Relaxed structures: amorphous SiO2/HfO2 with an oxide layer of 75% Tb and 25% Sr

Each slab has the added oxide between SiO2 below and HfO2 above. Learned potentials melted, quenched and relaxed it. DFT then relaxed only its middle, for up to 12 steps.

A slab (Hf24O107Si24Sr2Tb6), relaxed in r2SCAN:
163
Lattice="10.5 0 0 0 10.5 0 0 0 29" pbc="T T F"
O 8.869 8.301 5.126
O 10.175 5.834 5.247
O 0.759 0.532 5.383
O 0.396 3.266 5.428
O 6.502 7.397 5.373
O 6.655 10.052 5.376
O 6.299 2.237 5.512
O 8.28 4 5.527
O 0.887 8.255 5.687
Si 10.03 7.358 5.813
Si 7.415 8.677 5.77
Si 9.808 4.388 5.921
O 5.803 4.938 5.925
Si 6.811 3.659 6.119
Si 0.844 1.93 6.234
Si 6.358 0.833 6.357
Si 0.954 9.727 6.369
Si 6.037 6.415 6.568
O 2.39 1.992 6.797
O 2.43 9.941 7.037
O 4.859 0.7 7.073
O 4.779 7.23 7.21
O 7.738 0.859 7.255
O 10.222 1.77 7.433
O 9.678 7.114 7.377
O 7.6 8.695 7.412
O 10.159 9.803 7.391
Si 3.263 0.778 7.507
O 9.866 4.404 7.536
O 6.827 3.411 7.715
O 7.197 6.24 7.727
Si 9.21 0.554 7.902
Si 8.287 7.394 8.145
O 2.878 5.903 8.277
O 4.265 3.652 8.534
Si 3.914 7.117 8.553
O 1.479 3.966 8.929
Si 5.817 3.426 8.978
Si 10.354 4.119 9.04
O 3.206 0.811 9.112
Si 2.974 4.501 9.094
O 2.987 8.287 9.134
O 8.907 0.374 9.486
O 8.639 7.836 9.621
O 5.068 6.889 9.697
O 5.975 2.058 9.795
O 10.087 2.724 9.825
O 6.19 4.574 10.018
O 9.548 5.189 9.974
O 0.63 8.435 10.267
Si 2.204 8.277 10.564
Si 3.031 0.6 10.686
O 3.245 4.641 10.691
Si 5.9 5.972 10.748
Si 9.65 8.16 10.848
Si 8.636 0.378 11.094
O 1.817 1.579 11.158
Si 0.326 2.326 11.207
O 7.37 6.363 11.23
O 2.694 9.643 11.26
Si 5.842 1.734 11.389
Si 8.84 5.637 11.408
O 4.343 1.038 11.51
O 2.563 7.026 11.518
O 7.13 0.734 11.592
O 8.985 9.393 11.634
O 9.742 1.307 11.844
O 9.752 6.913 11.864
Si 3.358 5.665 11.982
O 0.737 3.579 12.097
O 4.975 5.986 12.084
O 5.715 2.901 12.453
O 8.713 4.558 12.556
Tb 2.856 2.721 13.18
O 2.954 4.944 13.325
Hf 10.25 3.779 13.957
Tb 6.91 3.893 14.076
O 8.715 2.748 14.396
O 1.095 2.394 14.488
O 3.523 1.382 14.614
O 10.242 5.237 15.203
O 6.894 5.813 15.22
Sr 5.042 7.679 15.499
O 6.418 2.606 15.735
Tb 1.671 0.594 15.848
Sr 8.447 0.834 15.774
Tb 8.757 6.553 15.952
Tb 5.028 0.893 16.065
O 6.52 9.631 16.054
O 10.36 9.841 16.095
O 3.35 9.594 16.167
O 4.554 2.485 17.694
O 1.45 2.64 17.742
O 8.737 2.614 17.706
Tb 6.65 3.82 17.707
O 8.646 5.272 17.74
O 8.493 7.938 17.676
O 4.748 5.161 17.818
O 5.001 7.905 17.807
O 1.469 8.003 17.87
O 1.561 0.022 17.977
O 1.47 5.166 17.987
O 8.432 10.453 18.016
Hf 10.269 9.227 18.103
O 5.002 10.439 18.096
Hf 3.222 9.133 18.208
Hf 6.735 9.21 18.19
Hf 3.143 3.914 18.316
Hf 10.266 3.883 18.261
Hf 8.461 1.374 19.437
O 6.677 2.409 19.379
Hf 5.005 6.485 19.388
Hf 8.447 6.541 19.424
Hf 1.451 6.615 19.421
Hf 1.463 1.348 19.494
Hf 4.923 1.37 19.497
O 3.253 7.644 19.631
O 6.756 7.709 19.584
O 10.167 7.691 19.581
O 10.25 2.508 19.749
O 3.157 2.518 19.798
O 6.733 5.199 19.79
O 10.261 10.451 19.827
O 3.233 5.162 19.922
O 10.167 5.158 19.882
O 3.195 10.439 19.891
O 6.739 10.44 19.913
O 1.46 1.083 21.55
O 4.964 1.078 21.549
O 8.468 1.082 21.553
O 1.464 6.333 21.562
O 4.966 6.328 21.559
O 8.471 6.331 21.558
O 4.963 3.802 21.747
O 1.468 9.053 21.75
O 4.969 9.051 21.744
O 8.472 9.053 21.747
O 1.467 3.806 21.758
O 8.469 3.805 21.753
Hf 3.217 4.92 22.045
Hf 6.716 4.919 22.039
Hf 10.218 4.922 22.046
Hf 3.218 10.168 22.029
Hf 6.72 10.169 22.033
Hf 10.219 10.172 22.036
Hf 1.465 2.33 23.14
Hf 4.964 2.33 23.135
Hf 8.466 2.333 23.14
Hf 1.469 7.587 23.145
Hf 4.97 7.584 23.139
Hf 8.471 7.585 23.14
O 3.214 1.037 23.501
O 6.715 1.038 23.506
O 10.216 1.04 23.51
O 3.218 6.292 23.516
O 6.721 6.289 23.51
O 10.218 6.292 23.52
O 3.218 3.479 23.572
O 6.713 3.479 23.562
O 10.215 3.482 23.572
O 3.221 8.734 23.563
O 6.72 8.731 23.561
O 10.219 8.736 23.567

A slab (Hf24O107Si24Sr2Tb6), relaxed in r2SCAN:
163
Lattice="10.5 0 0 0 10.5 0 0 0 29" pbc="T T F"
O 4.819 0.511 5.261
O 2.461 5.691 5.424
O 5.513 8.206 5.412
O 1.726 8.403 5.527
O 7.354 10.024 5.528
O 10.147 10.12 5.501
O 2.208 0.648 5.589
O 3.628 3.132 5.615
O 5.112 5.533 5.601
O 7.657 6.452 5.566
O 10.402 6.494 5.795
Si 3.611 1.467 5.937
Si 5.764 9.775 5.856
Si 3.704 4.766 6.027
Si 6.106 6.777 6.004
Si 1.202 9.896 6.007
Si 1.471 6.856 6.062
Si 8.765 9.824 6.345
Si 8.962 6.721 6.536
O 8.879 8.307 6.941
O 8.666 0.412 7.535
O 3.866 1.414 7.538
O 5.441 9.821 7.463
O 3.632 4.993 7.648
O 6.324 6.992 7.61
O 1.096 9.805 7.612
O 8.414 3.063 7.683
O 1.766 6.825 7.671
O 8.94 5.704 7.816
Si 7.987 1.631 8.332
Si 5.03 0.634 8.354
O 6.371 1.542 8.405
Si 3.048 6.274 8.492
Si 8.961 4.293 8.613
O 4.09 7.516 8.691
O 0.04 3.918 8.973
Si 5.657 7.204 9.144
Si 1.278 10.229 9.186
O 1.128 1.371 9.288
O 5.469 5.572 9.629
O 2.665 9.555 9.699
O 8.606 1.579 9.781
O 4.739 0.434 9.9
O 8.053 4.438 9.932
Si 0.73 2.782 10.003
O 2.516 5.864 9.966
O 7.255 7.056 10.027
O 0.219 9.642 10.299
Si 6.909 5.489 10.351
O 5.291 8.465 10.412
Si 4.078 9.587 10.5
O 2.061 3.399 10.673
Si 2.486 4.883 11.236
Si 8.813 1.642 11.342
O 10.307 2.382 11.402
O 8.833 0.081 11.848
O 3.967 4.81 11.911
O 6.676 5.196 11.926
Si 10.261 9.662 11.864
O 7.656 2.382 12.13
Sr 7.316 8.354 12.14
O 3.785 9.906 12.052
O 1.441 5.303 12.382
O 9.81 8.303 12.586
Si 5.317 4.891 12.761
O 0.584 10.474 12.997
Si 4.038 0.256 13.41
O 5.666 0.634 13.508
O 5.429 3.522 13.607
O 3.039 1.487 13.694
Tb 0.797 2.019 13.837
O 5.364 6.183 13.765
Hf 6.876 2.228 13.911
O 9.2 2.627 14.38
Tb 1.051 5.934 14.357
O 7.7 8.763 14.451
O 3.953 9.619 14.57
Tb 9.708 9.433 14.808
O 3.069 6.502 14.907
Si 4.641 6.198 15.213
O 1.207 4.007 15.312
O 7.849 0.913 15.483
Tb 6.116 9.697 15.481
O 0.488 0.696 15.637
O 0.63 7.875 15.615
Sr 3.556 2.804 15.693
O 7.29 3.448 15.748
Si 8.549 2.373 15.872
O 4.876 4.821 16.002
Tb 2.857 8.493 15.98
O 5.123 7.489 16.088
O 5.197 1.128 16.252
O 9.54 2.485 17.168
O 9.586 9.442 17.388
Tb 0.606 4.291 17.54
O 9.76 6.062 17.537
Hf 0.416 0.67 17.64
O 1.793 2.273 17.609
Hf 6.062 4.283 17.614
O 1.922 6.353 17.56
O 4.267 9.275 17.637
O 7.074 6.084 17.686
O 1.67 9.492 17.665
O 6.78 9.536 17.739
Hf 0.29 7.752 17.846
O 7.017 2.429 17.946
Hf 5.645 0.92 18.131
O 4.515 2.948 18.193
Hf 5.596 7.63 18.225
O 4.695 5.71 18.458
O 9.488 0.783 19.173
Hf 8.428 5.958 19.191
Hf 8.292 9.535 19.151
Hf 2.919 2.371 19.267
Hf 8.421 2.529 19.323
O 9.565 4.182 19.293
Hf 2.957 6.155 19.276
Hf 3.001 9.504 19.26
O 9.432 7.803 19.387
O 4.153 0.709 19.457
O 2.018 4.274 19.549
O 1.638 0.713 19.669
O 6.993 4.31 19.656
O 1.607 7.799 19.67
O 4.162 7.827 19.651
O 6.956 7.781 19.719
O 7.005 0.696 19.776
O 2.863 2.508 21.359
O 8.116 2.509 21.377
O 2.859 6.007 21.358
O 8.111 6.012 21.376
O 2.865 9.521 21.36
O 8.12 9.518 21.377
O 0.334 2.508 21.563
O 5.59 2.511 21.569
O 0.331 6.007 21.559
O 5.586 6.012 21.562
O 0.337 9.51 21.564
O 5.591 9.513 21.568
Hf 1.451 0.76 21.845
Hf 1.447 4.258 21.842
Hf 1.446 7.759 21.841
Hf 6.705 0.762 21.862
Hf 6.701 4.261 21.859
Hf 6.701 7.761 21.86
Hf 4.111 2.51 22.949
Hf 4.109 6.01 22.947
Hf 4.113 9.513 22.948
Hf 9.368 2.506 22.959
Hf 9.365 6.006 22.958
Hf 9.37 9.508 22.96
O 2.82 0.765 23.32
O 8.074 0.761 23.338
O 2.816 4.262 23.316
O 8.07 4.26 23.333
O 2.817 7.762 23.31
O 8.071 7.761 23.333
O 0.017 0.757 23.38
O 5.26 0.76 23.381
O 0.013 4.257 23.377
O 5.256 4.263 23.377
O 0.013 7.755 23.375
O 5.256 7.761 23.378

A slab (Hf24O107Si24Sr2Tb6), relaxed in r2SCAN:
163
Lattice="10.5 0 0 0 10.5 0 0 0 29" pbc="T T F"
O 3.032 5.545 5.114
O 1.016 7.548 5.148
O 3.666 2.724 5.191
O 10.329 9.98 5.339
O 8.821 7.913 5.415
O 6.169 8.656 5.539
O 4.324 0.111 5.575
O 1.853 0.997 5.722
O 9.912 2.078 5.835
O 6.963 6.157 5.779
Si 2.386 6.914 5.796
O 3.54 8.05 5.776
Si 10.304 8.427 5.817
Si 3.625 4.202 5.88
Si 3.38 1.358 6.042
Si 7.364 7.682 6.082
Si 4.714 9.126 6.12
Si 0.332 0.782 6.157
O 5.187 4.408 6.247
O 7.902 3.769 6.267
O 10.488 4.592 6.559
Si 6.7 4.818 6.625
Si 9.413 3.357 6.702
O 2.556 3.998 7.104
O 1.871 6.428 7.279
O 10.494 8.426 7.447
Si 1.29 4.928 7.515
O 3.558 1.579 7.649
O 7.48 7.823 7.682
O 4.841 9.188 7.721
O 0.295 0.471 7.761
O 6.757 5.049 8.236
O 9.469 2.91 8.263
Si 10.331 9.633 8.537
O 4.723 3.605 8.863
O 8.775 9.808 8.927
Si 4.141 2.083 9.044
O 0.871 4.613 9.024
Si 7.753 8.55 9.091
Si 5.067 9.809 9.204
O 5.266 0.925 9.338
Si 5.829 4.601 9.471
Si 10.241 3.584 9.58
O 6.427 9.152 9.748
O 0.757 9.208 9.76
O 2.979 1.907 10.145
O 5.107 5.889 10.133
O 8.426 7.585 10.196
O 3.889 9.326 10.199
O 0.461 2.481 10.519
O 6.601 3.788 10.627
O 9.329 4.461 10.586
Si 1.779 1.835 11.238
Si 0.912 9.317 11.357
O 1.193 0.369 11.676
Si 4.548 5.951 11.667
Si 8.652 7.881 11.783
Si 3.733 8.906 11.76
O 3.112 5.375 11.909
O 2.169 8.48 11.918
O 4.62 7.545 12.103
O 10.063 8.729 12.05
Si 9.258 4.802 12.179
Si 6.492 3.809 12.262
O 8.857 6.392 12.412
O 7.541 8.714 12.545
O 2.389 2.434 12.594
O 5.675 5.193 12.612
O 5.916 2.415 12.788
O 8.033 3.904 12.786
O 4.275 9.974 12.813
Sr 7.773 0.727 13.095
O 0.046 4.61 13.072
Tb 2.183 4.497 13.626
Tb 4.126 1.551 13.842
Tb 5.799 8.266 14.066
Sr 9.975 6.685 14.739
O 3.901 3.606 14.808
O 6.459 10.123 14.762
O 1.755 6.119 15.017
O 8.24 1.524 15.248
O 2.539 1.065 15.328
O 7.128 7.088 15.291
O 4.159 8.289 15.614
O 8.928 5.101 15.988
O 5.169 1.375 16.2
O 0.262 2.422 16.214
O 6.774 3.912 16.218
Hf 8.814 3.132 16.439
Hf 7.178 0.379 16.507
Si 1.699 1.796 16.529
Hf 4.882 3.365 16.559
Tb 3.071 6.608 16.588
Tb 3.688 10.045 16.717
Hf 7.168 5.919 16.758
O 4.868 5.369 17.218
O 2.611 2.97 17.285
O 8.485 9.558 17.411
O 1.767 0.471 17.546
O 7.897 1.755 17.759
O 2.409 8.25 18.028
O 8.563 6.807 18.108
O 9.076 3.89 18.342
O 5.456 10.261 18.264
O 1.991 5.531 18.364
O 6.099 7.079 18.452
O 5.272 3.231 18.607
Hf 8.978 8.655 19.054
Hf 2.017 3.553 19.233
O 0.715 1.996 19.446
Hf 5.253 5.311 19.367
Hf 9.126 5.474 19.526
Hf 5.341 8.558 19.516
Hf 1.826 0.347 19.567
Hf 5.308 1.489 19.593
Hf 1.962 7.036 19.592
O 3.256 1.844 19.714
Tb 8.948 1.995 19.665
O 10.416 7.196 19.703
O 4.014 7.015 19.87
O 0.021 9.828 19.926
O 7.156 4.916 20.008
O 0.279 4.445 20.143
O 3.582 4.443 20.145
O 7.249 9.117 20.056
O 3.614 9.712 20.075
O 6.973 1.932 20.373
O 1.882 0.542 21.696
O 5.39 0.544 21.691
O 8.892 0.539 21.7
O 1.879 5.79 21.697
O 5.388 5.789 21.693
O 8.884 5.789 21.696
O 1.883 3.265 21.885
O 5.386 3.268 21.886
O 8.883 3.261 21.885
O 1.887 8.518 21.888
O 5.391 8.52 21.876
O 8.893 8.514 21.888
Hf 0.132 4.384 22.178
Hf 3.634 4.386 22.178
Hf 7.137 4.386 22.18
Hf 0.14 9.637 22.185
Hf 3.64 9.637 22.174
Hf 7.144 9.637 22.174
Hf 1.885 1.801 23.277
Hf 5.387 1.802 23.275
Hf 8.885 1.8 23.281
Hf 8.886 7.049 23.278
Hf 1.884 7.051 23.277
Hf 5.387 7.054 23.27
O 3.641 0.513 23.642
O 7.138 0.513 23.644
O 0.134 5.76 23.648
O 3.635 5.765 23.642
O 7.137 5.764 23.648
O 0.14 0.512 23.657
O 0.134 2.953 23.706
O 3.634 2.954 23.705
O 7.135 2.955 23.709
O 0.137 8.202 23.713
O 3.64 8.204 23.699
O 7.135 8.205 23.7

A slab (Hf24O107Si24Sr2Tb6), relaxed in r2SCAN:
163
Lattice="10.5 0 0 0 10.5 0 0 0 29" pbc="T T F"
O 9.397 2.346 5.1
O 0.727 4.237 5.134
O 8.346 4.826 5.107
Si 9.644 3.925 5.502
O 1.41 1.772 5.57
O 10.32 10.194 5.591
O 6.551 6.678 5.714
O 3.377 3.662 5.778
Si 10.37 1.303 5.886
Si 1.814 3.294 5.98
O 2.364 9.515 6.095
Si 7.235 5.285 6.224
O 4.699 8.564 6.319
O 6.019 4.172 6.369
Si 0.819 9.331 6.546
O 4.219 6.012 6.639
Si 5.361 7.169 6.706
Si 4.443 4.417 6.761
O 0.429 7.787 6.874
O 9.6 4.135 7.089
Si 3.451 9.07 7.223
O 9.992 1.498 7.468
O 1.483 3.366 7.578
O 7.773 5.666 7.733
O 0.869 9.965 8.046
O 2.749 7.837 8.061
Si 0.24 4.218 8.208
Si 1.226 7.245 8.223
O 5.928 7.349 8.234
O 4.053 10.207 8.226
O 4.112 3.984 8.286
O 0.948 5.666 8.319
Si 10.428 0.563 8.721
Si 7.354 6.785 8.782
O 8.347 8.024 8.94
O 9.069 -0.001 9.354
O 6.577 9.743 9.477
Si 5.094 10.363 9.474
O 9.84 4.186 9.586
O 0.508 7.737 9.564
O 5.336 1.452 9.696
O 7.446 3.2 9.687
O 0.576 1.555 9.855
Si 3.772 4.021 9.865
Si 8.106 9.338 9.857
O 3.455 5.588 10.112
O 7.501 5.846 10.088
Si 8.352 4.456 10.2
O 2.593 3.059 10.446
Si 6.242 2.53 10.532
O 4.313 9.737 10.747
O 5.069 3.657 10.802
Si 1.282 2.307 11.139
Si 0.79 7.889 11.147
O 2.409 7.687 11.3
O 0.567 9.467 11.347
O 8.411 8.989 11.408
Si 3.34 6.413 11.479
O 8.394 4.383 11.838
O 6.744 1.937 11.933
O 4.701 7.223 11.956
O 1.853 1.105 12.136
O 0.472 3.317 12.11
O 0.141 6.782 12.092
Si 4.67 8.875 12.091
O 6.2 9.207 12.4
O 7.617 6.835 12.59
Sr 4.324 1.407 12.663
O 3.043 5.402 12.699
Si 7.595 8.447 12.718
Si 0.704 10.421 12.651
O 9.84 0.729 12.834
Tb 8.7 2.414 13.066
Si 7.957 5.369 13.135
O 3.818 9.586 13.222
Tb 0.872 5.256 13.481
O 6.639 4.772 13.815
O 1.154 9.556 13.884
O 9.205 5.069 14.131
Tb 4.797 5.865 14.127
O 7.813 8.701 14.283
O 4.76 2.184 14.91
Tb 2.803 8.909 15.017
O 8.032 2.339 15.13
O 1.946 6.735 15.085
O 5.052 7.796 15.064
O 1.38 4.013 15.504
O 4.114 4.951 15.886
Hf 6.686 8.623 15.95
Hf 6.398 1.998 16.031
O 2.381 0.271 16.124
Tb 2.938 2.457 16.07
O 5.597 10.343 16.354
Sr 8.712 4.62 16.604
O 8.214 9.726 16.62
Hf 1.985 5.556 16.66
O 6.358 3.771 17.037
O 6.747 6.909 17.405
O 0.178 5.976 17.585
O 3.45 6.65 17.727
O 3.174 4.04 17.843
Hf 4.947 5.115 17.76
O 6.907 1.365 17.982
O 3.578 1.525 18.04
O 10.237 0.952 18.115
Tb 1.747 10.431 18.175
Hf 5.133 0.111 18.382
Hf 8.522 10.324 18.395
O 1.347 8.382 18.742
O 3.722 9.361 18.876
O 8.66 3.503 18.955
O 6.608 9.363 18.978
O 9.031 8.528 19.076
Hf 10.442 7.017 19.292
O 1.306 3.6 19.388
O 5.162 3.83 19.436
Hf 7.076 7.456 19.385
Hf 10.282 2.41 19.543
Hf 6.884 2.692 19.543
Hf 3.156 2.824 19.544
Hf 3.188 7.542 19.471
O 5.173 6.608 19.776
O 1.712 1.195 20.009
O 5.265 1.248 20.031
O 8.59 6.227 19.97
O 8.499 1.167 20.064
O 1.691 6.286 20.073
O 3.391 2.348 21.626
O 6.891 2.35 21.627
O 10.385 2.352 21.629
O 3.39 7.6 21.639
O 6.892 7.602 21.64
O 10.384 7.604 21.641
O 3.393 5.075 21.83
O 6.895 5.075 21.832
O 10.393 5.077 21.834
O 3.393 10.321 21.824
O 6.894 10.322 21.827
O 10.392 10.324 21.827
Hf 1.643 0.937 22.11
Hf 5.144 0.936 22.11
Hf 8.642 0.94 22.112
Hf 1.643 6.19 22.124
Hf 5.145 6.188 22.123
Hf 8.643 6.193 22.127
Hf 3.393 3.599 23.213
Hf 6.894 3.599 23.215
Hf 10.393 3.601 23.216
Hf 3.393 8.855 23.219
Hf 6.893 8.854 23.221
Hf 10.392 8.857 23.222
O 1.642 2.307 23.581
O 5.143 2.306 23.582
O 8.641 2.307 23.587
O 1.647 4.747 23.647
O 5.143 4.746 23.645
O 8.645 4.748 23.648
O 1.64 7.561 23.594
O 5.142 7.559 23.595
O 8.64 7.561 23.602
O 1.644 10.002 23.641
O 5.142 10.002 23.642
O 8.643 10.004 23.644

A slab (Hf24O107Si24Sr2Tb6), relaxed in r2SCAN:
163
Lattice="10.5 0 0 0 10.5 0 0 0 29" pbc="T T F"
O 6.332 1.3 5.048
O 9.19 0.723 5.069
O 3.861 0.31 5.212
O 1.359 10.039 5.295
O 3.289 8.157 5.475
O 3.444 5.372 5.628
Si 7.74 1.018 5.822
Si 10.483 0.13 5.94
Si 4.929 1.329 5.902
Si 2.856 9.693 5.857
O 4.402 2.863 5.982
Si 3.821 6.833 6.254
O 5.456 6.79 6.271
O 7.414 4.981 6.541
O 1.947 3.514 6.627
Si 3.469 4.04 6.577
O 8.003 7.577 6.637
O 7.447 10.14 6.604
O 0.426 1.409 6.81
O 7.867 2.301 6.809
O 9.841 3.925 6.775
O 9.927 9.384 6.813
Si 6.879 6.454 6.966
Si 0.567 2.962 7.201
Si 8.284 3.799 7.237
Si 8.409 9.022 7.242
O 5.157 0.792 7.435
O 3.045 9.826 7.488
O 3.082 6.84 7.732
O 3.98 4.497 8.082
O 5.314 8.679 8.255
Si 4.472 10.071 8.261
O 6.716 6.516 8.585
O 0.556 2.949 8.819
O 8.104 3.951 8.829
O 8.279 9.181 8.834
Si 3.348 5.767 8.882
Si 5.644 7.463 9.313
O 2.012 5.452 9.688
O 4.286 0.074 9.766
O 4.431 6.508 9.826
Si 8.92 9.106 10.342
Si 0.302 2.655 10.379
Si 8.132 3.724 10.437
O 10.446 9.623 10.551
O 9.214 2.493 10.678
O 6.163 8.042 10.685
O 1.122 1.342 10.8
O 9.001 7.572 10.838
O 9.019 5.001 10.937
O 6.738 3.623 11.185
Si 4.005 0.318 11.345
O 0.979 3.76 11.345
Si 1.749 5.154 11.279
O 7.834 9.875 11.312
Si 1.023 10.42 11.491
Si 9.552 6.298 11.641
O 2.596 9.899 11.588
O 4.048 1.808 11.848
O 0.687 6.338 11.767
Si 6.499 9.097 11.831
O 3.165 5.274 12.017
O 5.157 9.933 12.159
Tb 4.877 3.832 12.399
O 0.542 10.393 13.025
O 8.868 6.335 13.146
Sr 2.991 7.582 13.109
O 6.785 8.186 13.137
Si 8.12 7.608 13.842
O 9.092 8.916 13.869
O 5.847 5.114 13.989
O 1.465 4.873 14.295
Si 0.092 9.509 14.305
O 3.846 3.542 14.511
O 1.043 8.244 14.585
Si 2.261 3.669 15.03
Tb 8.033 4.747 15.226
O 1.46 2.341 15.309
O 8.236 2.628 15.331
O 3.494 6.828 15.252
O 7.87 7.216 15.364
Hf 4.621 5.26 15.579
O 10.175 10.401 15.586
Tb 1.256 6.312 15.91
Tb 8.238 9.333 16.173
Sr 6.056 2.015 16.348
Tb 10.095 2.134 16.434
O 2.746 4.508 16.449
O 9.913 4.8 16.429
O 6.286 4.557 16.539
O 6.39 10.135 16.475
O 8.591 0.768 17.87
O 4.615 0.717 18.14
O 4.536 5.849 18.113
O 0.89 0.775 18.18
O 1.162 5.955 18.161
O 0.869 8.61 18.222
O 4.608 3.345 18.319
O 0.971 3.396 18.29
O 8.108 3.386 18.264
O 8.026 5.932 18.292
O 4.595 8.576 18.278
O 8.129 8.743 18.289
Tb 2.763 9.955 18.42
Hf 9.799 4.783 18.527
Hf 6.124 9.852 18.488
Hf 2.833 4.634 18.583
Hf 6.335 4.724 18.628
Hf 9.904 10.011 18.802
O 6.457 0.905 19.802
Hf 4.585 1.991 19.796
Hf 1.082 2.069 19.829
Hf 8.142 2.074 19.803
Hf 1.095 7.306 19.799
Hf 4.524 7.259 19.796
Hf 8.045 7.306 19.821
O 2.81 0.951 19.998
O 2.823 6.107 20.019
O 9.851 6.204 19.99
O 6.263 6.169 20.06
O 9.825 0.902 20.232
O 2.806 3.427 20.237
O 9.801 3.462 20.243
O 2.779 8.635 20.236
O 6.332 8.67 20.237
O 6.368 3.409 20.256
O 9.8 8.667 20.326
O 1.072 2.273 21.932
O 4.568 2.274 21.933
O 8.07 2.273 21.933
O 1.072 7.524 21.936
O 4.569 7.523 21.937
O 8.067 7.525 21.937
O 1.069 4.795 22.125
O 4.57 4.795 22.129
O 8.07 4.795 22.127
O 1.069 10.045 22.127
O 4.572 10.047 22.126
O 8.069 10.045 22.13
Hf 2.819 3.677 22.417
Hf 6.319 3.678 22.417
Hf 9.819 3.677 22.417
Hf 2.82 8.928 22.42
Hf 6.318 8.926 22.423
Hf 9.819 8.927 22.421
Hf 1.07 1.012 23.513
Hf 4.571 1.012 23.515
Hf 8.07 1.011 23.516
Hf 1.07 6.261 23.515
Hf 4.569 6.261 23.518
Hf 8.07 6.261 23.516
O 2.818 2.301 23.89
O 6.32 2.295 23.884
O 9.819 2.297 23.886
O 2.817 5.11 23.944
O 6.32 5.106 23.946
O 9.82 5.108 23.944
O 6.316 7.546 23.892
O 9.82 7.548 23.89
O 2.819 7.552 23.892
O 2.821 10.361 23.943
O 9.82 10.357 23.948
O 6.319 10.355 23.951

A slab (Hf24O107Si24Sr2Tb6), relaxed in r2SCAN:
163
Lattice="10.5 0 0 0 10.5 0 0 0 29" pbc="T T F"
O 3.067 4.83 5.139
O 4.667 7.1 5.207
O 5.625 4.54 5.258
O 2.52 8.545 5.334
O 5.421 1.825 5.519
O 1.335 2.779 5.548
O 0.708 10.421 5.591
Si 4.436 5.567 5.653
O 0.04 7.7 5.668
O 4.965 9.688 5.651
O 9.241 5.176 5.779
Si 4.02 8.399 5.943
O 3.071 0.876 6.04
O 7.597 3.036 6.018
Si 5.995 3.208 6.123
Si 1.106 8.886 6.051
Si 1.522 1.25 6.154
Si 2.011 4.146 6.181
Si 4.64 0.647 6.285
Si 10.241 6.297 6.446
O 1.077 5.396 6.635
Si 8.636 4.002 6.748
O 4.352 5.691 7.273
O 9.753 3.099 7.489
O 2.792 3.655 7.534
O 5.402 3.393 7.648
O 3.855 8.33 7.573
O 1.115 1.322 7.699
O 1.316 8.785 7.678
O 5.012 0.699 7.869
O 7.817 4.798 7.905
O 9.558 6.74 7.866
Si 4.153 4.334 8.132
Si 10.461 2.067 8.507
Si 2.661 8.774 8.595
Si 8.626 5.834 8.834
O 6.696 9.254 8.972
Si 5.941 0.177 9.124
O 9.425 1.315 9.454
O 0.748 3.094 9.525
O 7.457 6.671 9.547
O 2.669 7.393 9.512
O 2.68 10.045 9.536
O 6.952 1.329 9.59
O 3.983 4.821 9.676
O 9.533 5.168 9.989
Si 7.008 8.137 10.164
Si 2.974 6.038 10.331
O 4.977 0.199 10.438
Si 0.362 4.282 10.525
Si 8.246 1.597 10.606
O 1.588 5.302 10.583
O 5.514 7.845 10.728
Si 3.451 10.393 10.929
O 7.759 3.088 11.125
O 8.099 8.484 11.23
Sr 5.197 2.581 11.531
O 2.957 1.181 11.685
O 3.639 6.429 11.75
O 8.589 0.72 11.889
O 10.293 3.886 11.945
O 3.523 9.109 11.931
Si 4.536 7.806 12.012
Tb 8.345 4.982 12.123
Tb 9.34 9.162 12.946
O 9.581 6.741 13.229
O 5.256 7.646 13.394
O 0.616 10.354 13.369
Sr 10.044 2.051 13.589
O 4.652 1.894 13.718
O 5.987 4.254 13.699
Tb 2.607 0.599 13.893
O 8.9 4.452 14.157
O 0.879 5.059 14.496
Si 9.932 5.765 14.478
Si 5.126 3.141 14.585
Tb 4.675 6.168 14.845
O 8.286 9.415 14.798
O 1.698 2.361 14.904
O 3.844 4.043 15.069
O 3.818 9.788 15.197
O 8.754 1.434 15.583
Hf 1.961 4.127 15.813
Si 7.976 0.03 15.869
O 6.02 2.794 15.899
Tb 7.65 4.33 15.956
O 2.839 6.229 16.01
O 9.486 6.208 15.957
O 6.303 0.134 16.132
O 6.336 6.044 16.119
Si 4.872 9.815 16.352
O 5.06 8.45 17.238
O 1.296 2.926 17.521
O 8.37 10.362 17.479
O 4.328 0.31 17.622
O 7.864 2.755 17.726
O 1.021 5.366 17.661
O 0.917 7.956 17.727
O 1.21 0.268 17.819
Tb 9.846 1.541 17.756
O 4.282 2.872 17.805
O 8.038 7.879 17.824
Hf 6.054 1.844 17.861
O 8.02 5.351 17.919
Hf 2.584 6.733 17.905
Hf 9.743 6.775 17.989
O 4.478 5.798 18.054
Hf 6.356 6.754 18.056
Hf 2.707 1.608 18.28
O 2.941 8.353 19.181
Hf 0.976 4.177 19.343
Hf 1.01 9.383 19.257
Hf 4.628 9.449 19.328
Hf 8.099 9.363 19.272
O 9.809 3.044 19.414
Hf 8.005 4.037 19.4
Hf 4.436 4.284 19.364
O 6.286 0.378 19.459
O 6.141 3.07 19.486
O 9.787 8.255 19.548
O 6.229 8.277 19.572
O 9.747 0.269 19.708
O 2.678 3.031 19.72
O 2.633 5.597 19.74
O 9.83 5.585 19.735
O 2.864 0.319 19.824
O 6.305 5.549 19.796
O 1.022 4.443 21.425
O 4.52 4.441 21.427
O 8.019 4.442 21.425
O 1.021 9.693 21.424
O 4.52 9.691 21.425
O 8.021 9.692 21.422
O 1.022 1.72 21.618
O 4.522 1.719 21.619
O 8.021 1.718 21.618
O 1.022 6.969 21.619
O 4.521 6.967 21.622
O 8.022 6.968 21.618
Hf 2.771 0.606 21.909
Hf 6.271 0.605 21.907
Hf 9.772 0.606 21.907
Hf 2.77 5.855 21.91
Hf 6.271 5.855 21.91
Hf 9.772 5.855 21.909
Hf 1.022 3.191 23.008
Hf 4.522 3.19 23.009
Hf 8.021 3.19 23.008
Hf 1.022 8.442 23.008
Hf 4.522 8.441 23.009
Hf 8.022 8.441 23.006
O 2.772 2.043 23.433
O 6.271 2.045 23.433
O 9.771 2.043 23.432
O 2.769 4.486 23.385
O 6.271 4.487 23.384
O 9.771 4.484 23.381
O 2.771 7.294 23.434
O 6.273 7.296 23.432
O 9.772 7.294 23.433
O 2.769 9.736 23.382
O 6.272 9.736 23.381
O 9.77 9.735 23.379
